Relaxed surfaces of BaZnAs2O7 (P21/c)

Miller indices refer to the conventional cell with roughly a = 5.6 Å, b = 8.6 Å, c = 14.5 Å, beta = 112.9°. A slab's termination, or an adsorbate's site, needn't be the most stable one. Unless it was free, the lattice is the bulk crystal's, which may come from another functional.

A (011) slab (16 As, 8 Ba, 56 O and 8 Zn atoms), relaxed in r2SCAN:
88
Lattice="5.6442 0 0 -0.023 15.8737 0 0 0 31.1016" pbc="T T F"
O 1.541 11.905 8.205
Ba 3.939 12.948 8.159
O 0.813 3.743 8.74
O 3.361 2.625 9.336
Zn 4.681 4.026 9.269
O 4.962 10.764 9.259
O 5.581 14.417 9.402
As 0.949 11.17 9.582
O 3.831 5.594 9.735
As 1.718 2.754 9.757
O 2.728 14.31 9.903
O 1.066 1.258 9.975
O 1.859 9.927 10.201
Zn 3.796 9.667 10.437
As 1.176 14.099 10.477
O 1.001 12.375 10.863
Ba 4.312 0.454 11.018
As 4.323 6.583 10.997
O 0.266 6.988 11.037
O 3.296 7.913 11.055
O 1.695 3.594 11.321
O 0.883 14.873 11.927
O 4.821 10.244 11.982
O 3.93 5.616 12.434
O 2.421 1.355 12.788
O 5.407 2.21 12.776
As 1.359 2.668 12.781
Ba 1.255 8.561 12.841
O 4.435 12.657 13.074
As 4.268 10.938 13.399
Zn 1.822 15.419 13.632
O 3.855 15.184 13.667
O 2.682 10.644 13.768
O 1.827 3.644 14.054
As 3.788 6.229 14.072
O 4.533 7.743 14.102
As 4.659 13.865 14.331
O 2.14 6.391 14.357
O 5.327 10.468 14.609
O 0.673 14.004 14.566
O 4.586 5.076 14.995
Ba 4.008 2.147 15.061
Zn 0.942 4.987 15.255
O 1.715 0.615 15.401
O 3.93 13.221 15.7
Zn 4.702 8.849 15.847
Ba 1.636 11.689 16.041
O 1.058 8.76 16.106
O 0.317 3.368 16.493
O 4.949 15.705 16.536
O 3.504 7.445 16.744
As 0.962 15.844 16.771
O 1.111 6.093 17
As 1.856 7.607 17.03
O 3.817 10.192 17.048
O 2.962 3.192 17.334
O 1.767 14.526 17.435
Zn 3.799 14.291 17.47
As 1.376 2.898 17.703
O 1.209 1.179 18.027
Ba 4.389 5.275 18.26
As 4.286 11.168 18.32
O 0.237 11.625 18.326
O 3.223 12.481 18.314
O 1.714 8.22 18.667
O 0.823 3.592 19.12
O 4.739 14.837 19.174
O 3.95 10.242 19.781
O 2.348 5.923 20.046
O 5.378 6.848 20.065
As 1.321 7.253 20.104
Ba 1.332 13.382 20.084
O 4.643 1.461 20.239
As 4.446 15.611 20.625
Zn 1.848 4.169 20.665
O 3.785 3.909 20.901
O 4.578 12.578 21.126
O 2.893 15.4 21.199
As 3.926 11.082 21.345
O 1.814 8.242 21.367
As 4.695 2.666 21.52
O 0.04 15.293 21.699
O 0.682 3.072 21.843
Zn 0.963 9.81 21.833
O 2.283 11.211 21.765
O 4.831 10.093 22.362
Ba 1.705 0.888 22.943
O 4.103 1.931 22.897

A (110) slab (24 As, 12 Ba, 84 O and 12 Zn atoms), relaxed in r2SCAN:
132
Lattice="10.2502 0 0 3.0953 14.1698 0 0 0 30.344" pbc="T T F"
O 8.667 8.262 7.768
O 6.728 10.268 8.366
O 8.001 4.936 8.615
Zn 8.905 6.579 8.632
As 8.01 9.321 8.896
O 9.873 1.35 9.2
O 9.198 10.577 9.269
Ba 2.062 0.659 9.421
O 2.615 6.899 9.445
O 11.722 11.18 9.539
O 3.945 9.733 9.753
Zn 5.653 10.915 9.792
O 6.671 2.838 9.872
O 3.999 12.348 9.875
O 10.152 6.324 10.032
As 7.702 4.1 10.057
O 7.577 8.408 10.224
Ba 5.02 7.277 10.29
As 3.059 11.031 10.342
O 1.849 4.477 10.517
As 1.523 6.212 10.461
As 10.371 10.695 10.546
O 3.611 2.429 10.679
As 9.59 1.768 10.777
O 9.174 3.49 10.831
O 6.857 13.465 10.894
O 7.214 5.283 11.176
O 10.625 9.191 11.203
Ba 5.882 0.883 11.398
As 3.152 3.798 11.503
O 8.482 0.869 11.636
O 0.845 1.627 11.551
O 9.872 11.894 11.579
O 4.261 5.068 11.664
O 5.857 11.059 11.672
O 2.539 10.871 11.932
O 1.564 6.783 12.052
As 6.26 12.602 12.224
Ba 8.908 7.372 12.356
Zn 2.004 8.809 12.408
O 3.907 8.413 12.549
Zn 6.044 4.887 12.724
O 6.171 7.046 12.825
O 5.008 13.511 12.939
O 2.476 3.452 13.011
O 5.453 2.978 13.087
Zn 1.944 1.482 13.209
Ba 12.557 13.217 13.445
Zn 9.133 11.67 13.478
O 7.36 12.416 13.496
As 4.985 7.858 13.704
O 9.794 13.785 13.7
O 8.391 9.686 13.897
O 9.608 5.607 14.126
O 11.185 8.454 14.06
O 3.731 1.221 14.242
O 5.695 9.285 14.43
As 4.81 2.47 14.549
O 6.95 4.788 14.501
Ba 2 5.689 14.585
O 10.741 11.192 14.569
O 0.702 1.135 14.768
O 9.044 3.041 14.896
O 4.334 6.926 14.905
As 8.535 4.725 15.029
As 7.314 9.328 15.125
As 10.979 9.65 15.219
As 6.663 0.084 15.315
O 6.154 1.768 15.448
O 3.709 12.053 15.439
O 4.246 3.673 15.576
O 8.248 0.021 15.843
As 10.388 2.338 15.795
O 7.553 7.787 15.775
Ba 6.043 13.29 15.759
O 2.348 9.694 15.914
O 1.217 3.588 16.102
O 8.686 13.371 16.218
O 7.108 10.524 16.284
O 9.902 9.292 16.447
O 8.499 5.193 16.644
As 3.058 11.121 16.64
O 10.934 6.563 16.848
Ba 5.736 5.761 16.899
Zn 9.161 7.308 16.866
Zn 3.004 3.327 17.135
O 2.472 1.357 17.333
O 9.745 1.831 17.257
O 3.035 5.467 17.405
O 12.122 11.932 17.519
Zn 12.25 14.092 17.62
O 4.136 10.565 17.795
Zn 6.039 10.17 17.936
Ba 9.386 11.606 17.988
As 1.783 6.376 18.12
O 6.479 12.195 18.292
O 5.504 8.107 18.412
O 6.716 3.94 18.708
O 2.186 7.919 18.672
O 3.782 13.911 18.68
As 1.796 1.011 18.841
O 4.103 3.182 18.793
O 8.421 7.084 18.765
Ba 9.316 3.925 18.946
O 7.668 9.787 19.141
O 11.079 13.696 19.168
O 11.437 5.514 19.45
O 6.024 1.318 19.513
As 5.609 3.041 19.567
O 1.337 2.38 19.665
O 3.099 0.332 19.827
As 7.922 8.283 19.798
As 6.52 12.767 19.883
As 4.984 7.948 20.002
O 10.717 10.571 20.12
Ba 3.023 11.701 20.054
As 7.496 0.709 20.287
O 8.141 12.654 20.312
O 8.527 1.971 20.472
O 4.044 6.631 20.469
Zn 2.39 8.063 20.552
O 4.098 9.246 20.591
O 6.572 7.799 20.805
Ba 2.885 4.15 20.923
O 5.429 12.08 20.899
O 5.325 3.458 21.144
O 9.095 8.402 21.075
As 10.283 9.657 21.448
Zn 9.388 12.4 21.712
O 10.293 14.043 21.729
O 11.565 8.711 21.978
O 9.626 10.716 22.576

A (001) slab (8 As, 4 Ba, 28 O and 4 Zn atoms), relaxed in r2SCAN:
44
Lattice="5.6442 0 0 0 8.5562 0 0 0 28.7973" pbc="T T F"
O 0.231 3.124 7.979
O 2.949 3.576 8.118
Ba 4.128 1.415 8.355
As 1.457 3.958 8.71
O 1.184 5.605 8.907
O 1.721 0.631 9.532
Zn 1.915 7.123 9.798
O 3.887 7.31 9.814
O 1.474 3.273 10.413
O 5.076 1.364 10.843
As 1.098 1.617 10.779
As 4.669 7.001 11.264
O 0.691 7.177 11.342
O 4.356 5.296 11.544
O 1.863 1.384 12.26
Zn 3.848 1.318 12.555
O 3.986 7.833 12.559
O 4.723 3.019 13.025
As 4.227 4.609 13.161
O 2.66 4.838 13.643
Ba 1.627 7.287 13.963
O 5.316 5.372 14.19
O 3.185 1.094 14.608
Ba 1.229 3.009 14.834
O 0.197 0.56 15.154
As 4.274 0.331 15.636
O 3.777 7.297 15.772
O 4.515 3.555 16.238
Zn 4.653 5.596 16.242
O 0.994 5.662 16.538
O 4.145 1.018 17.253
As 3.831 2.723 17.534
O 2.166 2.899 17.455
O 3.424 5.642 17.954
As 1.758 5.895 18.018
O 1.383 7.551 18.384
Zn 0.941 2.845 18.999
O 4.613 3.032 18.984
O 1.135 4.909 19.265
O 1.673 1.327 19.89
As 1.4 8.236 20.087
Ba 4.373 5.694 20.442
O 5.552 7.854 20.68
O 2.626 7.402 20.818

A (100) slab (16 As, 8 Ba, 56 O and 8 Zn atoms), relaxed in r2SCAN with the first 36 atoms held:
88
Lattice="8.5562 0 0 0 14.5039 0 0 0 26.2263" pbc="T T F"
O 7.26 3.886 11.218
O 5.574 11.138 11.218
As 1.589 3.431 11.335
As 2.69 10.683 11.335
O 3.309 3.049 11.409
O 5.314 7.009 11.428
O 0.969 10.301 11.409
O 7.52 14.261 11.428
O 0.781 1.963 11.516
O 3.497 9.215 11.516
Zn 7.283 1.857 11.646
Zn 5.551 9.109 11.646
O 3.759 0.468 12.283
O 0.52 7.72 12.283
O 1.401 4.472 12.638
O 2.878 11.724 12.638
Ba 7.248 5.992 13.103
Ba 2.97 7.014 13.123
Ba 5.586 13.244 13.103
Ba 1.308 14.266 13.123
O 7.156 1.282 13.588
O 5.679 8.534 13.588
O 4.798 5.286 13.943
O 8.037 12.538 13.943
Zn 1.273 3.897 14.58
Zn 3.005 11.149 14.58
O 7.775 3.791 14.71
O 5.059 11.043 14.71
O 5.248 2.705 14.817
O 1.036 5.997 14.798
O 7.587 9.957 14.817
O 3.242 13.249 14.798
As 6.968 2.323 14.891
As 5.867 9.575 14.891
O 1.296 1.868 15.008
O 2.982 9.12 15.008
Ba 5.82 1.107 8.159
Ba 7.014 8.359 8.159
O 6.97 3.345 8.421
O 5.864 10.597 8.421
O 8.024 0.102 8.671
O 4.811 7.354 8.671
O 7.691 5.921 9.388
O 5.143 13.173 9.388
O 3.383 0.841 9.548
O 0.895 8.093 9.548
As 6.899 4.43 9.662
O 5.17 4.844 9.713
As 5.936 11.681 9.662
O 7.664 12.096 9.713
Zn 1.121 6.09 9.794
Zn 3.158 13.342 9.794
O 1.28 4.143 9.862
O 2.998 11.395 9.862
As 4.541 6.451 10.029
As 8.293 13.703 10.029
O 2.947 6.23 10.483
O 1.331 13.481 10.483
O 5.586 1.805 10.65
O 7.248 9.057 10.65
As 3.978 1.49 10.997
As 0.3 8.742 10.997
As 4.578 4.264 15.229
As 8.256 11.516 15.229
O 2.97 3.949 15.576
O 1.308 11.201 15.576
O 7.225 6.776 15.744
O 5.61 14.028 15.744
As 0.263 6.555 16.197
As 4.015 13.807 16.197
O 7.276 1.61 16.364
Zn 5.399 6.915 16.432
O 5.559 8.862 16.364
Zn 7.436 14.167 16.432
O 3.386 0.91 16.513
O 0.892 8.161 16.513
As 1.657 1.324 16.564
As 2.621 8.576 16.564
O 5.173 4.913 16.678
O 7.662 12.165 16.678
O 3.413 7.085 16.838
O 0.865 14.337 16.838
O 0.532 5.652 17.555
O 3.746 12.904 17.555
O 1.586 2.408 17.805
O 2.692 9.66 17.805
Ba 2.736 4.647 18.067
Ba 1.542 11.899 18.067

A (10-4) slab (24 As, 12 Ba, 84 O and 12 Zn atoms), relaxed in r2SCAN with the first 56 atoms held:
132
Lattice="8.5562 0 0 0 21.593 0 0 0 26.9912" pbc="T T F"
O 8.037 5.874 11.395
O 4.798 16.67 11.395
O 2.982 1.558 11.478
O 1.296 12.354 11.478
O 5.679 0.033 11.664
O 7.156 10.829 11.664
O 2.878 4.399 11.832
O 1.401 15.196 11.832
O 5.574 2.874 12.018
O 7.26 13.671 12.018
O 3.759 9.355 12.101
O 0.52 20.151 12.101
As 2.69 2.866 12.488
As 1.589 13.662 12.488
O 7.52 8.341 12.559
O 5.314 19.137 12.559
As 8.272 6.842 12.717
As 4.563 17.639 12.717
O 0.969 2.835 12.875
Zn 3.005 6.118 12.903
O 3.309 13.632 12.875
Zn 1.273 16.915 12.903
O 5.059 6.215 13.04
Ba 1.308 9.976 13.006
O 7.775 17.011 13.04
Ba 2.97 20.773 13.006
O 1.314 7.143 13.103
O 2.964 17.94 13.103
O 7.242 1.721 13.889
O 5.592 12.517 13.889
O 3.497 2.649 13.951
Ba 5.586 9.684 13.985
O 0.781 13.446 13.951
Ba 7.248 20.481 13.985
Zn 5.551 2.746 14.088
O 7.587 6.029 14.116
Zn 7.283 13.543 14.088
O 5.248 16.825 14.116
As 0.285 2.022 14.274
As 3.994 12.818 14.274
O 1.036 0.523 14.433
O 3.242 11.32 14.433
As 5.867 5.998 14.504
As 6.968 16.795 14.504
O 8.037 10.306 14.89
O 4.798 21.103 14.89
O 2.982 5.99 14.973
O 1.296 16.786 14.973
O 5.679 4.465 15.159
O 7.156 15.261 15.159
O 2.878 8.831 15.327
O 1.401 19.628 15.327
O 5.574 7.306 15.513
O 7.26 18.103 15.513
O 0.52 2.99 15.596
O 3.759 13.787 15.596
O 7.946 1.542 7.716
O 4.888 12.338 7.716
O 1.284 7.754 8.148
O 2.994 18.55 8.148
O 1.253 10.674 8.374
O 3.025 21.47 8.374
As 8.257 2.441 9.013
As 1.492 9.149 8.993
As 4.577 13.237 9.013
As 2.786 19.945 8.993
O 7.655 4.023 9.176
O 5.18 14.82 9.176
O 1.386 2.686 9.387
O 3.223 9.239 9.437
O 2.892 13.483 9.387
O 1.055 20.035 9.437
Zn 2.939 1.472 9.462
Ba 1.281 5.461 9.537
Zn 1.339 12.268 9.462
Ba 2.997 16.257 9.537
O 4.929 1.941 9.587
O 7.906 12.738 9.587
O 5.621 8.192 10.253
O 7.213 18.989 10.253
O 7.555 1.622 10.506
Ba 5.653 5.079 10.537
O 0.621 9.008 10.464
O 5.28 12.418 10.506
Ba 7.182 15.876 10.537
O 3.658 19.804 10.464
As 4.013 8.421 10.74
Zn 7.244 9.114 10.722
As 0.265 19.218 10.74
Zn 5.591 19.911 10.722
As 5.866 1.577 10.936
O 3.362 6.858 10.882
As 6.969 12.374 10.936
O 0.916 17.655 10.882
O 5.194 2.006 16.109
As 2.691 7.287 16.055
O 7.64 12.802 16.109
As 1.588 18.083 16.055
As 4.543 0.443 16.251
Zn 2.966 10.546 16.269
As 8.291 11.239 16.251
Zn 1.313 21.343 16.269
Ba 2.903 3.785 16.454
O 1.002 7.242 16.485
O 4.899 10.653 16.527
Ba 1.375 14.581 16.454
O 3.277 18.039 16.485
O 7.936 21.449 16.527
O 2.935 0.672 16.738
O 1.343 11.468 16.738
O 3.627 6.923 17.404
O 0.651 17.719 17.404
Ba 7.275 3.404 17.454
Zn 5.617 7.392 17.53
Ba 5.56 14.2 17.454
Zn 7.217 18.189 17.53
O 7.17 6.178 17.604
O 7.501 10.422 17.554
O 5.664 16.974 17.604
O 5.333 21.218 17.554
O 0.901 4.841 17.815
O 3.377 15.638 17.815
As 0.299 6.423 17.978
As 5.77 10.512 17.998
As 3.979 17.22 17.978
As 7.065 21.308 17.998
O 5.531 8.987 18.618
O 7.303 19.783 18.618
O 7.272 1.11 18.843
O 5.562 11.907 18.843
O 0.61 7.323 19.275
O 3.668 18.119 19.275
